Relaxed point defects in Ba2Cu2S3 (C2/m)

Each is one defect in a periodic cell, named by the atoms that it adds and removes. Nearby atoms may have rearranged, and its site needn't be the most stable one. Unless it was free, the lattice is the bulk crystal's, which may come from another functional.

One interstitial Cu atom (Ba16Cu17S24, charge +1), loosely relaxed in r2SCAN+rVV10:
57
Lattice="1.047 8.24 -6.2899 1.047 -8.24 -6.2899 -13.7196 0 0.0044" pbc="T T T"
Ba -3.027 0.011 -11.141
Cu 0.308 -0.024 -11.143
Cu -6.334 1.993 -11.008
S -0.621 -2.073 -10.902
S -7.434 0.01 -10.838
S -0.522 2.046 -10.849
Cu -5.29 4.036 -9.435
S -3.402 4.105 -8.293
S -3.08 -4.126 -8.125
S -9.959 -2.073 -7.973
S -3.144 0.012 -8.038
S -10.06 2.047 -8.027
Cu -4.247 1.993 -7.862
Cu -3.987 -6.19 -7.804
Ba -0.642 -6.199 -7.782
Cu -3.995 -2.063 -7.808
Ba -0.644 -2.063 -7.782
Cu -10.851 -4.126 -7.722
Ba -7.534 -4.144 -7.694
Cu -10.885 -0.024 -7.727
Ba -7.551 0.009 -7.731
Ba -0.723 2.038 -7.749
Cu -10.979 4.11 -7.748
Ba -0.699 6.18 -7.749
Ba -7.785 4.107 -7.483
S -5.766 -6.189 -6.342
S -12.635 -4.136 -6.298
S -5.776 -2.072 -6.336
S 1.042 -0.009 -6.295
S 1.005 4.104 -6.283
S -5.851 6.169 -6.253
S -12.668 8.23 -6.287
S -5.863 2.052 -6.242
Ba -3.846 -4.132 -5.102
Ba -4.08 -0.009 -4.856
Ba -4.092 4.095 -4.889
Cu -0.774 4.115 -4.852
Ba -10.903 -6.202 -4.838
Cu -0.657 -4.129 -4.839
Ba -10.926 -2.06 -4.837
Cu -7.442 -2.03 -4.753
Cu -0.744 0.009 -4.848
Ba -10.982 2.039 -4.806
Cu -7.638 2.047 -4.774
Ba -10.981 6.174 -4.804
Cu -7.627 6.175 -4.771
S -1.57 -2.064 -4.559
S -8.498 -0.03 -4.552
S -1.665 2.057 -4.609
S -8.545 4.112 -4.459
S -8.226 -4.138 -4.288
S -11.107 -2.065 -1.737
S -4.172 -0.025 -1.742
S -11.008 2.057 -1.688
Cu -5.233 -2.021 -1.55
Cu -11.93 0.008 -1.443
Ba -8.595 -0.006 -1.443

One interstitial Cu atom (Ba16Cu17S24, charge -1), loosely relaxed in r2SCAN+rVV10:
57
Lattice="1.047 8.24 -6.2899 1.047 -8.24 -6.2899 -13.7196 0 0.0044" pbc="T T T"
Ba -3.051 0.045 -11.101
Cu 0.313 0.006 -11.128
S -7.494 -0.092 -10.918
S -0.577 -2.053 -10.849
S -0.557 2.062 -10.808
Cu -5.934 1.564 -10.519
Cu -5.291 3.603 -9.437
Cu -4.646 1.568 -8.353
S -3.358 4.266 -8.207
S -3.076 -4.14 -8.09
S -10.025 2.059 -8.07
S -10.002 -2.052 -8.025
S -3.085 -0.088 -7.953
Cu -4.087 -6.159 -7.793
Cu -3.999 -2.121 -7.757
Ba -7.529 0.048 -7.773
Cu -10.957 4.107 -7.815
Ba -0.674 -6.156 -7.713
Cu -10.874 -4.113 -7.745
Ba -7.545 -4.123 -7.664
Ba -0.643 -2.072 -7.743
Cu -10.899 0.005 -7.745
Ba -0.922 2.12 -7.709
Ba -0.731 6.231 -7.733
Ba -7.66 4.088 -7.561
S -5.849 -6.198 -6.358
S 0.993 4.114 -6.351
S -5.797 -2.035 -6.332
S 1.009 0.064 -6.336
S -12.639 -8.175 -6.244
S -12.615 -4.126 -6.243
S -5.778 2.042 -6.224
S -5.833 6.205 -6.247
Ba -3.968 -4.151 -5.021
Ba -10.702 -6.122 -4.876
Ba -10.896 -2.009 -4.852
Ba -10.952 2.085 -4.872
Ba -4.08 4.123 -4.922
Cu -0.672 -4.133 -4.798
Cu -7.513 -1.917 -4.774
Ba -4.083 -0.001 -4.834
Cu -0.745 0.012 -4.848
Cu -7.534 2.083 -4.783
Cu -0.747 4.128 -4.842
Cu -7.624 6.115 -4.815
Ba -10.983 6.167 -4.842
S -8.529 0.069 -4.584
S -1.572 -2.066 -4.539
S -1.64 2.073 -4.53
S -8.551 4.098 -4.491
S -8.269 -3.975 -4.378
S -11.103 -2.064 -1.759
S -11.031 2.071 -1.764
S -4.145 0.067 -1.709
Cu -5.165 -1.918 -1.514
Ba -8.59 -0.002 -1.459
Cu -11.931 0.012 -1.44

One interstitial Cu atom (Ba16Cu17S24, atomic moments summing to 0.3 μB), loosely relaxed in r2SCAN+rVV10:
57
Lattice="1.047 8.24 -6.2899 1.047 -8.24 -6.2899 -13.7196 0 0.0044" pbc="T T T"
Ba -3.054 0.014 -11.122
Cu 0.297 -0.017 -11.137
S -0.609 -2.068 -10.864
S -7.422 0.007 -10.863
Cu -6.242 1.987 -10.869
S -0.533 2.05 -10.823
Cu -5.289 4.004 -9.438
S -3.402 4.111 -8.243
S -3.091 -4.13 -8.1
S -10.048 2.048 -8.053
S -9.969 -2.068 -8.009
S -3.159 0.006 -8.013
Cu -4.338 1.987 -8.007
Cu -4.036 -6.188 -7.823
Cu -4.021 -2.071 -7.809
Cu -10.971 4.106 -7.785
Ba -0.689 -6.19 -7.747
Cu -10.851 -4.122 -7.726
Ba -7.541 -4.124 -7.694
Ba -0.685 -2.071 -7.749
Cu -10.88 -0.018 -7.736
Ba -7.522 0.005 -7.746
Ba -0.788 2.041 -7.722
Ba -0.763 6.183 -7.725
Ba -7.747 4.107 -7.508
S -5.789 -6.184 -6.352
S -12.632 -4.134 -6.281
S -5.785 -2.072 -6.339
S 1.043 -0.006 -6.297
S 1.007 4.107 -6.303
S -12.671 8.234 -6.285
S -5.837 2.057 -6.233
S -5.842 6.169 -6.245
Ba -3.881 -4.129 -5.077
Ba -10.84 -6.198 -4.863
Ba -10.863 -2.055 -4.86
Ba -4.081 4.104 -4.885
Cu -0.66 -4.133 -4.81
Ba -4.089 -0.019 -4.846
Cu -0.748 0.004 -4.846
Ba -10.937 2.046 -4.837
Cu -7.591 2.051 -4.762
Cu -0.766 4.118 -4.845
Ba -10.942 6.171 -4.833
Cu -7.606 6.169 -4.776
Cu -7.373 -2.035 -4.659
S -8.471 -0.026 -4.564
S -1.651 2.059 -4.571
S -1.571 -2.069 -4.534
S -8.535 4.11 -4.486
S -8.226 -4.131 -4.34
S -11.106 -2.069 -1.76
S -4.203 -0.025 -1.73
S -11.021 2.058 -1.721
Cu -5.303 -2.032 -1.638
Ba -8.586 -0.015 -1.453
Cu -11.929 0.004 -1.446
